Relaxed structures: amorphous Ta95Al5 oxide

A learned potential made each cell by melting and quenching, and DFT then relaxed it at 0 K.

A cell of the glass, with its volume free (AlO69Ta27), relaxed in r2SCAN+rVV10:
97
Lattice="11.0828 0 0 0 11.0828 0 0 0 11.0828" pbc="T T T"
O 8.597 6.496 0.018
O 1.668 7.925 0.011
Ta 8.683 8.4 0.055
Ta 7.582 4.795 0.226
O 4.521 9.395 0.155
Ta 5.242 7.309 0.436
O 6.785 8.343 0.428
O 2.325 5.176 0.592
O 7.082 3.134 0.962
O 6.076 5.756 1.083
O 8.637 10.054 1.139
O 2.387 10.375 1.235
O 9.35 2.044 1.272
O 0.161 9.761 1.713
O 4.096 7.592 1.858
O 9.486 7.893 2.03
O 8.656 4.771 2.083
O 0.17 5.581 2.132
Ta 3.65 9.473 2.165
O 0.964 2.806 2.252
Ta 1.786 4.561 2.316
O 3.645 3.816 2.455
Ta 8.012 2.761 2.637
O 5.015 10.713 2.563
Ta 9.659 9.944 2.748
Ta 9.605 6.23 2.895
O 7.209 1.155 3.149
O 10.255 0.575 3.289
O 6.584 3.776 3.501
Ta 4.88 4.449 3.685
Ta 0.092 2.142 3.809
O 2.44 5.789 3.81
O 7.876 6.716 3.811
O 2.97 8.797 3.79
O 9.442 3.029 3.907
Ta 6.347 10.65 3.924
O 4.979 6.33 3.973
O 8.118 9.961 3.956
O 5.828 8.831 4.273
O 10.667 9.099 4.272
O 1.677 1.199 4.419
O 0.869 3.938 4.356
O 10.551 6.363 4.556
Al 3.39 7.229 4.56
Ta 6.611 7.195 5.045
O 4.383 3.674 5.244
O 5.484 0.438 5.379
Ta 0.977 5.402 5.501
O 1.773 7.255 5.678
Ta 0.458 8.639 5.784
O 10.942 1.838 6.049
O 6.701 5.516 6.017
O 4.426 7.394 6.095
Ta 1.633 0.908 6.304
O 7.702 8.147 6.253
O 1.527 10.103 6.286
O 7.805 1.562 6.528
O 2.394 4.627 6.499
O 3.317 1.685 6.654
O 10.888 5.15 6.938
Ta 6.061 0.99 7.091
O 10.289 8.368 7.087
Ta 3.832 3.579 7.16
O 9.587 10.894 7.314
O 6.989 10.418 7.398
Ta 9.429 1.764 7.488
O 5.762 2.934 7.45
Ta 8.511 9.309 7.551
O 8.509 3.636 7.697
O 4.731 5.125 7.796
Ta 6.869 4.955 7.851
Ta 4.404 7.188 7.996
O 1.27 1.031 8.181
O 8.546 5.958 8.301
O 2.503 6.774 8.378
O 6.23 6.864 8.364
O 4.407 9.018 8.503
O 5.04 0.506 8.639
O 10.729 2.935 8.588
Ta 10.007 4.825 8.609
O 2.841 3.34 8.825
O 8.923 1.358 9.325
O 8.205 8.864 9.31
O 2.159 9.962 9.549
O 0.278 5.751 9.645
Ta 1.826 2.013 9.699
O 6.617 4.543 9.726
Ta 3.958 10.413 9.749
O 4.14 6.677 10.134
Ta 1.986 6.387 10.191
O 9.241 4 10.395
O 10.443 8.87 10.42
O 3.228 1.085 10.466
O 0.257 0.59 10.59
Ta 10.046 2.182 10.658
O 0.729 3.033 10.844
Ta 0.839 9.839 11.042

A cell of the glass, with its volume free (AlO69Ta27), relaxed in r2SCAN+rVV10:
97
Lattice="11.0748 0 0 0 11.0748 0 0 0 11.0748" pbc="T T T"
O 6.105 1.844 0.137
Ta 3.358 4.208 0.107
O 7.476 5.03 0.266
O 4.625 6.047 0.54
Ta 3.376 9.6 0.92
O 0.269 1.632 0.988
O 9.849 10.095 1.064
O 9.487 3.636 1.221
Ta 6.489 0.436 1.344
O 4.625 10.935 1.32
O 2.052 4.897 1.512
Ta 6.194 5.434 1.483
O 1.57 10.069 1.545
O 8.368 1.134 1.696
O 4.698 3.898 1.739
O 0.536 7.548 1.684
O 6.796 7.106 1.977
Ta 9.85 2.014 2.135
Ta 11.054 9.618 2.433
O 7.01 9.878 2.357
O 3.637 8.626 2.513
Ta 1.215 6.059 2.653
O 6.166 1.577 2.847
O 9.425 8.475 3.013
O 6.684 4.551 3.123
Ta 7.596 8.359 3.235
O 10.713 0.308 3.289
Ta 5.166 3.061 3.469
O 11.062 5.162 3.712
O 2.587 6.597 3.742
O 3.693 1.706 3.753
O 9.695 2.552 3.95
O 0.874 9.016 4.044
O 5.519 8.369 4.229
Ta 3.588 8.157 4.409
O 7.381 6.678 4.471
O 4.059 4.263 4.554
O 1.006 2.806 4.717
Al 7.285 4.852 4.88
Ta 10.91 1.386 5.106
O 6.269 3.252 5.092
O 7.727 9.053 5.108
O 3.131 9.834 5.137
O 5.381 0.384 5.422
Ta 3.494 0.821 5.359
Ta 10.71 4.2 5.41
O 8.937 4.718 5.455
O 1.508 0.402 5.698
O 4.327 7.156 5.914
Ta 6.241 7.463 5.888
Ta 0.89 9.44 5.896
O 10.291 10.661 5.935
O 1.932 7.726 5.97
O 6.165 5.507 6.219
O 3.653 2.371 6.388
O 10.267 2.519 6.443
Ta 4.71 4.033 6.37
O 10.465 8.315 6.353
O 0.748 5.224 6.508
Ta 8.873 9.359 6.598
O 7.882 11.05 6.83
O 7.891 7.511 7.083
Ta 6.03 10.925 7.11
O 5.898 9.073 7.153
O 3.409 5.02 7.33
Ta 2.121 6.428 7.337
O 3.907 11.045 7.433
O 5.842 3.288 7.72
O 1.35 9.613 7.802
O 3.36 7.577 8.376
O 8.753 9.218 8.54
O 1.495 1.407 8.558
Ta 2.445 10.897 8.556
O 6.055 0.839 8.732
O 0.853 6.751 8.688
Ta 7.805 7.36 9.07
O 8.79 5.806 9.162
O 5.985 6.874 9.25
Ta 6.279 2.605 9.457
O 8.053 3.16 9.632
O 10.637 3.363 9.736
O 10.317 0.426 9.845
O 2.772 5.6 10.047
Ta 4.193 7.18 10.015
O 4.849 3.755 10.091
Ta 0.507 1.868 10.192
O 10.813 8.667 10.238
O 2.754 10.654 10.33
Ta 9.158 9.997 10.404
Ta 0.712 7.202 10.54
Ta 9.237 4.467 10.553
O 2.232 2.798 10.73
O 8.236 8.167 10.682
O 4.739 8.788 10.793
O 7.525 10.741 10.834
O 10.636 5.753 11.045
O 2.468 7.938 10.994

A cell of the glass, with its volume free (AlO69Ta27), relaxed in r2SCAN+rVV10:
97
Lattice="11.1422 0 0 0 11.1422 0 0 0 11.1422" pbc="T T T"
O 3.353 9.524 0.156
Ta 6.207 5.33 0.29
Al 1.869 10.502 0.326
O 10.287 8.389 0.586
O 5.979 10.749 0.788
O 5.845 3.284 0.924
Ta 7.804 2.774 1.022
O 3.111 3.145 1.003
Ta 10.974 4.714 1.011
O 8.655 10.205 1.036
O 6.453 7.058 1.052
O 9.588 3.332 1.173
O 2.09 0.893 1.359
O 0.921 6.206 1.64
O 0.962 9.871 1.762
O 7.512 4.591 2.095
O 4.942 5.484 2.056
Ta 10.176 9.678 2.097
Ta 4.321 3.668 2.274
Ta 7.226 10.504 2.318
O 7.904 1.444 2.443
O 10.658 0.448 2.523
O 0.7 3.596 2.465
O 9.874 5.571 2.647
Ta 5.874 7.147 2.911
O 6.951 8.718 2.851
Ta 1.449 0.403 3.193
O 3.348 10.638 3.244
Ta 0.352 6.752 3.33
O 10.266 8.241 3.324
O 5.09 2.371 3.374
O 1.867 7.785 3.496
O 8.816 10.505 3.52
O 3.123 4.228 3.67
Ta 8.464 4.99 3.733
O 4.436 8.014 3.711
O 5.998 11.093 3.668
Ta 9.473 1.306 3.926
O 2.633 1.727 4.126
O 6.836 6.086 4.098
O 0.226 1.802 4.223
O 8.896 3.209 4.19
Ta 1.428 3.548 4.199
Ta 4.472 0.789 4.347
O 0.76 5.331 4.52
Ta 2.919 9 4.545
O 1.298 10.178 4.513
O 9.272 6.181 5.062
O 9.301 0.68 5.629
O 4.082 10.27 5.591
O 5.236 1.191 6.044
O 1.208 3.278 6.131
O 2.614 7.923 6.053
O 9.373 8.895 6.351
Ta 9.406 6.995 6.782
O 0.183 7.082 6.916
Ta 5.397 10.681 7.109
O 7.252 10.663 7.115
O 3.839 3.608 7.181
O 5.255 8.795 7.241
Ta 9.227 10.575 7.217
O 2.686 0.94 7.285
O 7.47 7.433 7.287
O 0.098 10.658 7.375
Ta 2.203 2.727 7.595
O 8.869 5.257 7.557
O 5.549 5.487 7.771
Ta 1.931 7.311 7.791
O 2.074 5.355 7.998
O 9.313 1.124 8.244
O 2.462 9.309 8.174
Ta 5.934 7.316 8.281
Ta 1.597 10.895 8.424
Ta 3.901 4.949 8.596
O 3.794 6.971 8.558
O 0.801 1.957 8.824
O 9.539 7.196 8.902
O 4.986 11.102 8.921
O 9.343 9.753 9.006
O 9.765 3.715 9.346
O 2.955 3.225 9.439
Ta 8.787 5.411 9.44
O 0.947 7.609 9.408
Ta 9.951 1.951 9.742
O 7.04 6.329 9.77
O 5.737 8.553 9.887
Ta 10.525 8.571 9.922
O 2.557 0.545 10.099
O 0.658 10.119 10.096
O 4.667 5.155 10.4
Ta 4.936 10.055 10.531
O 8.296 1.647 10.732
O 7.638 4.232 10.66
Ta 1.875 2.249 10.901
O 0.91 3.946 10.859
O 9.908 5.772 10.975
O 0.089 1.461 11.11
